Relaxed structures from a DFT study of these cases:
- the reaction Hf(acac)* + Hacac(g) → Hf(acac)2* + H* (on O) at a top Hf atom (originally bonded to 6 O) on bare monoclinic HfO2(-111)
- a top Hf atom (originally bonded to 6 O) carrying 1 acac (the surface has 1 H on its O atoms) on bare monoclinic HfO2(-111)
- a top Hf atom (originally bonded to 6 O) carrying 2 acac (the surface has 2 H on its O atoms) on bare monoclinic HfO2(-111)

They can include metastable forms and reference structures, such as a clean host or a free molecule. Learned potentials proposed many of the starting structures, and made any amorphous part.

A slab (C10H16Hf36O76), relaxed in r2SCAN+rVV10 with the first 36 atoms held:
138
Lattice="11.8704 0 0 -4.9449 11.0328 0 0 0 27.5" pbc="T T F"
O 7.925 3.174 6
O 2.319 6.852 6
O -3.286 10.529 6
O 10.59 0.415 6.448
O 4.985 4.093 6.448
O -0.62 7.771 6.448
O 4.385 0.5 6.553
O -1.22 4.177 6.553
O 5.045 7.855 6.553
O 8.164 0.628 6.949
Hf 9.442 2.306 6.904
O 2.559 4.306 6.949
Hf 3.837 5.984 6.904
O -3.046 7.983 6.949
Hf -1.768 9.662 6.904
O 1.771 1.988 7.136
O 8.036 5.665 7.136
O 2.431 9.343 7.136
Hf 3.791 2.556 7.16
Hf -1.815 6.234 7.16
Hf 4.451 9.911 7.16
Hf 6.25 0.095 7.445
Hf 0.579 0.316 7.425
Hf 0.645 3.773 7.445
Hf 6.844 3.994 7.425
Hf 6.91 7.45 7.445
Hf 1.239 7.671 7.425
O 5.826 2.099 7.943
O 0.221 5.776 7.943
O 6.486 9.454 7.943
O -0.571 2.208 8.154
O 5.695 5.886 8.154
O 0.089 9.564 8.154
O 8.513 3.061 8.492
O 2.908 6.738 8.492
O -2.697 10.416 8.492
O 3.727 2.917 9.128
O -1.87 6.543 9.128
O 4.402 10.285 9.131
O 6.646 0.175 9.498
O 1.042 3.853 9.513
O 7.295 7.527 9.494
O 6.492 3.95 9.727
O 0.881 7.614 9.736
O 0.248 0.298 9.752
Hf 5.489 2.032 10.044
Hf -0.095 5.686 10.04
Hf 6.123 9.402 10.044
O 4.219 0.419 10.168
O -1.386 4.103 10.232
O 4.867 7.796 10.163
Hf -0.278 2.278 10.334
Hf 5.966 5.936 10.276
Hf 0.388 9.604 10.259
Hf 8.528 3.506 10.482
Hf 2.918 7.225 10.479
O -1.57 9.015 10.544
Hf -2.657 10.878 10.463
O 9.673 1.688 10.611
O 4.042 5.37 10.57
Hf -2.834 7.439 10.701
Hf 8.386 0.088 10.775
Hf 2.82 3.783 10.789
O 8.004 5.503 11.048
O 2.42 9.212 11.03
O 1.797 1.85 11.089
O -3.99 9.269 11.245
O 7.254 1.926 11.258
O 1.617 5.587 11.304
O 4.474 2.835 11.604
O -1.11 6.539 11.636
O 5.168 10.217 11.666
O 5.972 6.444 12.307
O 0.375 10.025 12.272
O -0.15 2.791 12.403
O 3.235 7.277 12.543
O 8.861 3.634 12.647
O -2.351 10.89 12.559
O -3.215 7.357 12.783
O 8.008 0.013 12.869
O 2.587 3.759 13.006
Hf 1.523 1.682 13.184
Hf 7.655 5.417 13.188
O 6.452 3.787 13.322
Hf 2.069 9.161 13.314
Hf -3.637 9.328 13.288
O 0.271 0.12 13.441
Hf 7.643 2.008 13.407
Hf 1.951 5.758 13.422
O 0.822 7.501 13.526
Hf -1.175 6.925 13.584
O 5.685 1.353 13.73
Hf 4.55 3.008 13.713
Hf 5.167 10.641 13.704
Hf 4.901 7.278 13.847
O 9.664 1.607 13.918
Hf -1.326 3.554 13.949
O 6.406 8.793 13.948
Hf -0.558 10.733 13.87
O 0.066 5.16 13.996
O -2.422 5.439 14.25
O -1.776 8.924 14.22
O 3.908 9.068 14.289
O 3.221 1.482 14.353
O 3.467 6.055 14.697
O 6.421 6.096 14.838
O 0.981 9.906 14.788
O 0.438 2.4 14.931
H 6.044 5.309 15.283
O 7.686 2.455 15.431
O 4.673 3.901 15.502
H 4.14 4.726 15.535
O 5.682 10.963 15.783
O 10.154 3.579 16.015
C 0.743 2.273 16.204
H 2.668 3.167 16.236
H 1.327 4.289 16.442
H 6.332 0.667 16.698
C 7.548 2.401 16.691
C 1.693 3.296 16.719
C 11.115 0.305 16.865
H 5.474 2.19 16.956
C 0.236 1.316 17.055
C 6.381 1.631 17.213
C 9.633 3.668 17.167
C 8.432 3.062 17.553
H -1.178 5.412 17.75
H 1.83 3.241 17.798
H 4.966 9.875 17.855
H 0.575 1.406 18.081
C 5.658 10.672 18.116
C -1.454 4.449 18.182
H 6.432 1.485 18.29
H -0.523 3.92 18.402
H 8.166 3.108 18.6
H 10.093 0.378 18.74
H 6.487 10.271 18.704
H -2.006 4.604 19.106

A slab (C10H16Hf36O76), relaxed in r2SCAN+rVV10 with the first 36 atoms held:
138
Lattice="11.8704 0 0 -4.9449 11.0328 0 0 0 27.5" pbc="T T F"
O 7.925 3.174 6
O 2.319 6.852 6
O -3.286 10.529 6
O 10.59 0.415 6.448
O 4.985 4.093 6.448
O -0.62 7.771 6.448
O 4.385 0.5 6.553
O -1.22 4.177 6.553
O 5.045 7.855 6.553
O 8.164 0.628 6.949
Hf 9.442 2.306 6.904
O 2.559 4.306 6.949
Hf 3.837 5.984 6.904
O -3.046 7.983 6.949
Hf -1.768 9.662 6.904
O 1.771 1.988 7.136
O 8.036 5.665 7.136
O 2.431 9.343 7.136
Hf 3.791 2.556 7.16
Hf -1.815 6.234 7.16
Hf 4.451 9.911 7.16
Hf 6.25 0.095 7.445
Hf 0.579 0.316 7.425
Hf 0.645 3.773 7.445
Hf 6.844 3.994 7.425
Hf 6.91 7.45 7.445
Hf 1.239 7.671 7.425
O 5.826 2.099 7.943
O 0.221 5.776 7.943
O 6.486 9.454 7.943
O -0.571 2.208 8.154
O 5.695 5.886 8.154
O 0.089 9.564 8.154
O 8.513 3.061 8.492
O 2.908 6.738 8.492
O -2.697 10.416 8.492
O 3.728 2.918 9.125
O -1.87 6.548 9.126
O 4.405 10.291 9.13
O 6.648 0.166 9.498
O 1.042 3.856 9.511
O 7.293 7.533 9.49
O 6.485 3.945 9.726
O 0.89 7.613 9.741
O 0.249 0.301 9.75
Hf 5.499 2.022 10.037
Hf -0.108 5.69 10.032
Hf 6.125 9.404 10.043
O 4.861 7.8 10.148
O 4.223 0.415 10.165
O -1.388 4.105 10.228
Hf -0.284 2.278 10.335
Hf 5.978 5.931 10.262
Hf 0.387 9.595 10.264
Hf 8.521 3.524 10.498
Hf 2.935 7.226 10.493
O -1.571 9.015 10.546
Hf -2.654 10.879 10.46
O 9.673 1.69 10.62
O 4.046 5.367 10.586
Hf -2.846 7.43 10.707
Hf 8.391 0.089 10.774
Hf 2.822 3.777 10.773
O 7.999 5.512 11.039
O 2.435 9.202 11.045
O 1.795 1.856 11.089
O 7.253 1.921 11.25
O -3.985 9.277 11.24
O 1.604 5.58 11.302
O 4.463 2.812 11.592
O -1.111 6.542 11.634
O 5.172 10.219 11.666
O 5.988 6.513 12.257
O 0.382 10.006 12.276
O -0.154 2.794 12.405
O 3.224 7.244 12.593
O -2.338 10.904 12.558
O 8.855 3.625 12.652
O -3.213 7.376 12.787
O 8.014 0.014 12.87
O 2.597 3.775 13.01
Hf 1.519 1.693 13.184
O 6.427 3.777 13.284
Hf 7.577 5.467 13.278
Hf 2.095 9.146 13.321
Hf -3.615 9.354 13.277
O 0.276 0.14 13.433
Hf 7.643 2.015 13.395
Hf 1.89 5.751 13.368
O 0.81 7.502 13.541
Hf -1.204 6.93 13.583
O 5.69 1.338 13.704
Hf 4.549 2.986 13.672
Hf 5.161 10.65 13.705
O 9.656 1.612 13.943
Hf -1.356 3.556 13.942
Hf 5.034 7.299 13.854
O 6.416 8.848 13.929
Hf -0.539 10.723 13.873
O 0.047 5.156 13.96
O -1.774 8.936 14.227
O -2.43 5.449 14.255
O 3.925 9.071 14.303
O 3.229 1.496 14.359
O 3.429 6.041 14.762
O 6.4 6.146 14.75
O 0.997 9.902 14.793
O 0.449 2.419 14.931
H 3.797 5.256 15.26
O 7.666 2.495 15.416
O 4.701 3.936 15.466
H 5.483 4.517 15.52
O 5.713 10.971 15.783
O 10.165 3.604 16.025
C 0.762 2.288 16.2
H 2.666 3.231 16.217
H 1.298 4.313 16.469
H 6.44 0.552 16.642
C 7.578 2.34 16.673
C 1.699 3.325 16.718
C 11.164 0.297 16.861
H 5.508 2.023 16.911
C 0.275 1.319 17.05
C 6.44 1.511 17.172
C 9.657 3.608 17.184
C 8.479 2.946 17.554
H 1.86 3.254 17.792
H 5.06 9.832 17.85
H -1.277 5.381 17.87
H 0.627 1.403 18.071
C 5.743 10.636 18.11
H 6.485 1.349 18.247
C -1.448 4.365 18.232
H -0.468 3.906 18.37
H 8.24 2.915 18.608
H 6.589 10.242 18.676
H 10.176 0.324 18.754
H -1.97 4.401 19.185

A slab (C10H16Hf36O76), relaxed in r2SCAN+rVV10 with the first 36 atoms held:
138
Lattice="11.8704 0 0 -4.9449 11.0328 0 0 0 27.5" pbc="T T F"
O 7.925 3.174 6
O 2.319 6.852 6
O -3.286 10.529 6
O 10.59 0.415 6.448
O 4.985 4.093 6.448
O -0.62 7.771 6.448
O 4.385 0.5 6.553
O -1.22 4.177 6.553
O 5.045 7.855 6.553
O 8.164 0.628 6.949
Hf 9.442 2.306 6.904
O 2.559 4.306 6.949
Hf 3.837 5.984 6.904
O -3.046 7.983 6.949
Hf -1.768 9.662 6.904
O 1.771 1.988 7.136
O 8.036 5.665 7.136
O 2.431 9.343 7.136
Hf 3.791 2.556 7.16
Hf -1.815 6.234 7.16
Hf 4.451 9.911 7.16
Hf 6.25 0.095 7.445
Hf 0.579 0.316 7.425
Hf 0.645 3.773 7.445
Hf 6.844 3.994 7.425
Hf 6.91 7.45 7.445
Hf 1.239 7.671 7.425
O 5.826 2.099 7.943
O 0.221 5.776 7.943
O 6.486 9.454 7.943
O -0.571 2.208 8.154
O 5.695 5.886 8.154
O 0.089 9.564 8.154
O 8.513 3.061 8.492
O 2.908 6.738 8.492
O -2.697 10.416 8.492
O 3.731 2.932 9.127
O -1.875 6.551 9.134
O 4.411 10.3 9.109
O 6.631 0.182 9.487
O 1.043 3.856 9.52
O 7.306 7.52 9.492
O 6.503 3.964 9.725
O 0.877 7.616 9.731
O 0.246 0.298 9.752
Hf 5.481 2.04 10.04
Hf -0.1 5.694 10.039
Hf 6.154 9.384 10.021
O 4.873 7.791 10.124
O 4.209 0.424 10.165
O -1.38 4.096 10.235
Hf 5.968 5.94 10.281
Hf 0.376 9.607 10.254
Hf -0.267 2.278 10.36
Hf 8.535 3.512 10.487
Hf 2.923 7.235 10.471
Hf -2.671 10.872 10.474
O 9.687 1.677 10.646
O 4.049 5.379 10.584
O -1.565 9.02 10.557
Hf 8.357 0.1 10.713
Hf -2.84 7.455 10.731
Hf 2.818 3.793 10.796
O 2.412 9.22 11.007
O 1.809 1.856 11.096
O 8.019 5.506 11.077
O 7.257 1.944 11.243
O 1.622 5.607 11.301
O -3.989 9.261 11.254
O 4.485 2.845 11.598
O -1.119 6.54 11.639
O 5.078 10.127 11.586
O 5.995 6.494 12.312
O 0.415 10.088 12.259
O -0.119 2.839 12.44
O 3.266 7.306 12.534
O -2.332 10.88 12.576
O 8.92 3.607 12.667
O 8.043 0.05 12.818
O -3.215 7.402 12.834
O 0.155 0.174 13.046
O 2.617 3.798 12.998
Hf 1.535 1.643 13.191
Hf 7.679 5.439 13.2
O 6.494 3.811 13.283
Hf 2.082 9.18 13.294
Hf 7.684 2.019 13.412
Hf 1.973 5.775 13.417
Hf -3.61 9.385 13.381
O 0.847 7.521 13.478
Hf 5.162 10.642 13.501
Hf -1.149 6.939 13.585
Hf 4.585 3.038 13.69
O 5.756 1.385 13.758
Hf 4.913 7.322 13.845
Hf -0.525 10.756 13.864
Hf -1.292 3.568 13.982
O 0.097 5.183 14.028
O 6.389 8.898 13.995
O 9.733 1.555 14.053
O -1.657 8.901 14.185
O 3.309 1.526 14.281
O -2.396 5.435 14.259
O 3.923 9.126 14.276
O 3.476 6.126 14.707
O 6.44 6.14 14.839
O 1.021 9.925 14.778
O 0.638 2.427 14.976
O -3.505 10.748 15.135
H 6.055 5.354 15.283
O 7.752 2.602 15.401
O 4.679 3.979 15.46
H 4.166 4.82 15.459
O -1.59 3.598 16.084
C 1.136 2.409 16.182
H 2.506 3.945 16.362
H 0.825 4.508 16.431
C -3.505 10.971 16.38
H 6.367 0.798 16.646
C 7.578 2.536 16.656
C 1.505 3.726 16.759
C 1.39 1.246 16.899
H 5.492 2.319 16.853
H 7.702 9.073 17.038
C 6.394 1.771 17.146
H -2.429 9.286 17.076
C 9.691 3.725 17.202
C -3.379 9.787 17.285
C 8.448 3.18 17.539
H 1.591 3.7 17.844
H -0.999 5.38 17.846
H 1.637 1.367 17.945
H 6.412 1.639 18.226
C -1.428 4.471 18.271
H -3.436 10.052 18.338
H 8.152 3.234 18.578
H -0.598 3.858 18.629
H -2.066 4.724 19.115

A slab (C10H16Hf36O76), relaxed in r2SCAN+rVV10 with the first 36 atoms held:
138
Lattice="11.8704 0 0 -4.9449 11.0328 0 0 0 27.5" pbc="T T F"
O 7.925 3.174 6
O 2.319 6.852 6
O -3.286 10.529 6
O 10.59 0.415 6.448
O 4.985 4.093 6.448
O -0.62 7.771 6.448
O 4.385 0.5 6.553
O -1.22 4.177 6.553
O 5.045 7.855 6.553
O 8.164 0.628 6.949
Hf 9.442 2.306 6.904
O 2.559 4.306 6.949
Hf 3.837 5.984 6.904
O -3.046 7.983 6.949
Hf -1.768 9.662 6.904
O 1.771 1.988 7.136
O 8.036 5.665 7.136
O 2.431 9.343 7.136
Hf 3.791 2.556 7.16
Hf -1.815 6.234 7.16
Hf 4.451 9.911 7.16
Hf 6.25 0.095 7.445
Hf 0.579 0.316 7.425
Hf 0.645 3.773 7.445
Hf 6.844 3.994 7.425
Hf 6.91 7.45 7.445
Hf 1.239 7.671 7.425
O 5.826 2.099 7.943
O 0.221 5.776 7.943
O 6.486 9.454 7.943
O -0.571 2.208 8.154
O 5.695 5.886 8.154
O 0.089 9.564 8.154
O 8.513 3.061 8.492
O 2.908 6.738 8.492
O -2.697 10.416 8.492
O 3.733 2.912 9.121
O -1.865 6.561 9.122
O 4.395 10.273 9.137
O 6.654 0.182 9.5
O 1.032 3.855 9.505
O 7.294 7.534 9.497
O 0.235 0.285 9.738
O 6.49 3.95 9.733
O 0.884 7.622 9.731
Hf 5.503 2.024 10.022
Hf -0.096 5.694 10.041
Hf 6.121 9.402 10.047
O 4.221 0.425 10.15
O -1.387 4.1 10.217
O 4.867 7.787 10.178
Hf -0.293 2.263 10.325
Hf 5.963 5.945 10.293
Hf 0.393 9.608 10.264
Hf 8.529 3.507 10.481
Hf 2.916 7.21 10.493
Hf -2.656 10.881 10.461
O 9.656 1.685 10.597
O 4.045 5.354 10.571
O -1.55 9.022 10.572
Hf 2.763 3.801 10.745
Hf -2.832 7.449 10.696
Hf 8.387 0.09 10.794
O 1.785 1.834 11.038
O 8.018 5.507 11.035
O 2.431 9.198 11.045
O -3.975 9.285 11.246
O 7.24 1.937 11.282
O 1.621 5.607 11.295
O 4.46 2.834 11.589
O -1.126 6.519 11.615
O 5.179 10.232 11.667
O 6.018 6.471 12.324
O 0.429 10.13 12.258
O -0.185 2.751 12.382
O 8.876 3.638 12.641
O 3.27 7.247 12.573
O -2.314 10.933 12.576
O -3.185 7.367 12.775
O 8.017 0.027 12.88
O 2.418 3.681 12.86
Hf 1.54 1.699 13.153
Hf 7.706 5.434 13.163
O 6.466 3.838 13.35
Hf 2.1 9.147 13.292
Hf -3.615 9.337 13.292
O 0.286 0.111 13.436
Hf 7.638 2.03 13.436
O 0.839 7.498 13.376
Hf 4.495 3.196 13.527
Hf 2.055 5.727 13.479
Hf -1.123 6.941 13.554
Hf 5.192 10.634 13.708
O 5.701 1.46 13.82
Hf -1.304 3.55 13.936
Hf 4.894 7.174 13.904
Hf -0.495 10.823 13.855
O 9.659 1.609 13.963
O 0.117 5.163 13.982
O 4.117 5.152 13.985
O 6.436 8.765 13.976
O -2.381 5.449 14.249
O -1.746 8.943 14.203
O 3.956 9.059 14.25
O 3.256 1.646 14.328
O 0.99 9.885 14.766
O 0.45 2.405 14.906
O 6.6 6.194 14.891
O 2.862 6.769 15.184
O 7.778 2.699 15.438
H 7.134 6.783 15.434
H 2.404 7.518 15.583
O 5.748 10.959 15.802
O -1.613 3.619 16.048
H 5.471 4.221 16.035
H 2.648 3.272 16.114
C 0.77 2.308 16.174
H 5.449 2.472 16.432
C 7.37 3.401 16.412
H 1.286 4.347 16.411
C 1.705 3.368 16.658
C 5.896 3.438 16.68
C 11.183 0.328 16.871
C 0.292 1.357 17.045
C 9.632 4.241 16.96
C 8.255 4.152 17.194
H -0.878 5.847 17.213
H 1.901 3.307 17.727
H 5.661 3.707 17.709
C -1.396 5.117 17.841
H 5.13 9.847 17.898
H 7.843 4.724 18.014
H 0.636 1.468 18.066
C 5.738 10.714 18.14
H -0.623 4.508 18.317
H -1.972 5.635 18.606
H 10.074 0.402 18.692
H 6.568 10.431 18.789

A slab (C10H16Hf36O76), relaxed in r2SCAN+rVV10 with the first 36 atoms held:
138
Lattice="11.8704 0 0 -4.9449 11.0328 0 0 0 27.5" pbc="T T F"
O 7.925 3.174 6
O 2.319 6.852 6
O -3.286 10.529 6
O 10.59 0.415 6.448
O 4.985 4.093 6.448
O -0.62 7.771 6.448
O 4.385 0.5 6.553
O -1.22 4.177 6.553
O 5.045 7.855 6.553
O 8.164 0.628 6.949
Hf 9.442 2.306 6.904
O 2.559 4.306 6.949
Hf 3.837 5.984 6.904
O -3.046 7.983 6.949
Hf -1.768 9.662 6.904
O 1.771 1.988 7.136
O 8.036 5.665 7.136
O 2.431 9.343 7.136
Hf 3.791 2.556 7.16
Hf -1.815 6.234 7.16
Hf 4.451 9.911 7.16
Hf 6.25 0.095 7.445
Hf 0.579 0.316 7.425
Hf 0.645 3.773 7.445
Hf 6.844 3.994 7.425
Hf 6.91 7.45 7.445
Hf 1.239 7.671 7.425
O 5.826 2.099 7.943
O 0.221 5.776 7.943
O 6.486 9.454 7.943
O -0.571 2.208 8.154
O 5.695 5.886 8.154
O 0.089 9.564 8.154
O 8.513 3.061 8.492
O 2.908 6.738 8.492
O -2.697 10.416 8.492
O 3.733 2.892 9.128
O -1.882 6.548 9.124
O 4.384 10.253 9.126
O 6.64 0.177 9.498
O 1.026 3.838 9.507
O 7.287 7.51 9.489
O 0.233 0.285 9.729
O 6.5 3.943 9.726
O 0.895 7.62 9.724
Hf 5.492 2.016 10.038
Hf -0.114 5.699 10.038
Hf 6.15 9.383 10.035
O 4.226 0.424 10.223
O 4.877 7.786 10.244
Hf -0.289 2.246 10.329
O -1.375 4.098 10.287
Hf 5.979 5.914 10.259
Hf 0.392 9.596 10.265
Hf 8.532 3.494 10.485
Hf 2.918 7.198 10.5
O -1.552 9.032 10.531
Hf -2.679 10.846 10.482
O 9.64 1.684 10.558
O 4.041 5.35 10.551
Hf 2.768 3.785 10.737
Hf -2.846 7.484 10.724
Hf 8.359 0.095 10.76
O 1.797 1.813 11.062
O 8.054 5.489 11.059
O 2.444 9.18 11.059
O -3.981 9.285 11.228
O 7.234 1.936 11.295
O 1.618 5.594 11.282
O 4.501 2.892 11.609
O -1.083 6.64 11.581
O 5.179 10.314 11.593
O 6.018 6.339 12.274
O 0.427 10.04 12.275
O -0.222 2.58 12.403
O 3.201 7.2 12.643
O -2.39 10.889 12.632
O 8.864 3.575 12.683
O 2.439 3.654 12.841
O -3.184 7.372 12.798
O 3.077 11.03 12.86
Hf 1.523 1.649 13.183
Hf 7.733 5.422 13.195
Hf 2.073 9.119 13.353
Hf 7.641 1.991 13.483
O 6.473 3.852 13.491
Hf 1.982 5.618 13.459
Hf -1.119 6.913 13.536
O 6.277 8.756 13.526
Hf -3.603 9.303 13.528
Hf 4.493 3.218 13.563
O -0.013 5.067 13.588
Hf 5.153 10.557 13.557
O 0.262 0.1 13.738
O 0.895 7.425 13.67
O 5.686 1.473 13.75
Hf 4.992 7.175 13.752
Hf -0.5 10.806 13.846
Hf -1.309 3.513 13.931
O 9.677 1.504 14.068
O 4.04 5.247 14.14
O -1.552 8.919 14.13
O 3.273 1.646 14.323
O -2.38 5.443 14.276
O 3.935 9.009 14.325
O 6.655 6.374 14.843
O 1.03 9.98 14.782
O 0.635 2.684 14.917
H 7.177 7.115 15.237
O 7.761 2.585 15.506
O -3.864 8.747 15.49
O 1.787 5.261 15.551
H -3.023 8.66 15.948
O 10.25 3.598 16.032
H 5.489 4.258 16.054
H 0.839 0.335 16.206
C 0.906 2.473 16.174
H 5.403 2.503 16.424
C 7.36 3.369 16.419
H 11.209 1.143 16.597
C 5.886 3.448 16.684
C 1.976 4.698 16.657
C 0.422 1.187 16.75
C 9.608 4.304 16.877
H -0.93 5.951 16.92
C 1.586 3.377 16.974
C 8.239 4.191 17.132
H 3.641 5.794 17.354
C -1.453 5.311 17.638
H 5.661 3.707 17.718
C 2.64 5.535 17.712
H 0.649 1.095 17.81
H 2.095 6.474 17.819
H 7.814 4.844 17.882
H 1.778 3.059 17.99
H -0.68 4.791 18.21
H -2.056 5.922 18.306
H 2.716 5.035 18.675
